Relaxed structures: Fm-3m Ag(100) on I-42d AgInTe2(001)

5 cells of Ag(100) on 1 of AgInTe2(001), with [031] along [100]; the film is strained by +0.6% and +0.6% in the plane and −0.9% along its normal. The learned potential PET-MAD placed the film on the substrate, for up to three pairs of terminations. DFT then relaxed up to 6 Å on each side of the interface, with the rest of the substrate held and the rest of the film rigid, and the same atoms of each slab alone.

The interface (Ag37In7Te14), relaxed in r2SCAN+rVV10:
58
Lattice="6.4964 0 0 0 6.4964 0 0 0 48" pbc="T T F"
Te 4.595 5.431 7.359
Ag 4.149 3.596 9.222
In 5.988 6.089 9.52
Te 1.646 4.731 10.663
Te 4.761 1.645 10.982
Ag 3.062 6.338 12.421
In 0.046 3.262 12.452
Te 1.624 1.596 14.016
Te 4.872 4.9 14.016
Ag 0 0 15.602
In 3.248 3.248 15.602
Te 4.9 1.624 17.189
Te 1.596 4.872 17.189
In 3.248 0 18.775
Ag 0 3.248 18.775
Te 1.624 1.652 20.361
Te 4.872 4.845 20.361
In 0 0 21.948
Ag 3.248 3.248 21.948
Te 4.845 1.624 23.534
Te 1.652 4.872 23.534
Ag 3.179 0.079 25.145
In 0.015 3.294 25.115
Te 4.675 4.719 26.667
Te 1.337 1.44 26.753
In 3.712 2.385 28.128
Ag 5.678 0.223 28.409
Te 1.742 5.01 28.748
Ag 6.197 4.509 30.546
Ag 3.734 5.879 30.51
Ag 1.07 0.644 30.559
Ag 5.001 1.922 30.57
Ag 2.415 3.144 30.642
Ag 3.019 1.262 32.606
Ag 0.433 2.559 32.572
Ag 4.355 3.889 32.58
Ag 1.746 5.171 32.603
Ag 5.616 6.46 32.574
Ag 1.069 0.622 34.61
Ag 4.982 1.923 34.609
Ag 2.393 3.219 34.599
Ag 6.289 4.51 34.604
Ag 3.688 5.822 34.611
Ag 3.035 1.27 36.619
Ag 0.436 2.569 36.619
Ag 4.334 3.869 36.619
Ag 1.736 5.168 36.619
Ag 5.633 6.467 36.619
Ag 1.082 0.623 38.65
Ag 4.98 1.922 38.65
Ag 2.381 3.221 38.65
Ag 6.279 4.52 38.65
Ag 3.681 5.82 38.65
Ag 3.03 1.271 40.638
Ag 0.431 2.57 40.638
Ag 4.329 3.869 40.638
Ag 1.73 5.169 40.638
Ag 5.628 6.468 40.638

The strained slab of Fm-3m Ag(100) alone (Ag30), relaxed in r2SCAN+rVV10:
30
Lattice="6.4964 0 0 0 6.4964 0 0 0 24" pbc="T T F"
Ag 1.085 0.622 6.971
Ag 4.983 1.921 6.971
Ag 2.384 3.22 6.971
Ag 6.282 4.519 6.971
Ag 3.683 5.819 6.971
Ag 3.034 1.27 8.959
Ag 0.436 2.569 8.959
Ag 4.333 3.868 8.959
Ag 1.735 5.168 8.959
Ag 5.633 6.467 8.959
Ag 1.087 0.619 10.989
Ag 4.984 1.919 10.989
Ag 2.386 3.218 10.989
Ag 6.284 4.517 10.989
Ag 3.685 5.816 10.989
Ag 3.037 1.268 13.01
Ag 0.438 2.567 13.01
Ag 4.336 3.867 13.01
Ag 1.738 5.166 13.01
Ag 5.636 6.465 13.01
Ag 1.084 0.621 15.041
Ag 4.982 1.92 15.041
Ag 2.383 3.219 15.041
Ag 6.281 4.518 15.041
Ag 3.683 5.818 15.041
Ag 3.032 1.269 17.029
Ag 0.433 2.568 17.029
Ag 4.331 3.867 17.029
Ag 1.732 5.167 17.029
Ag 5.63 6.466 17.029
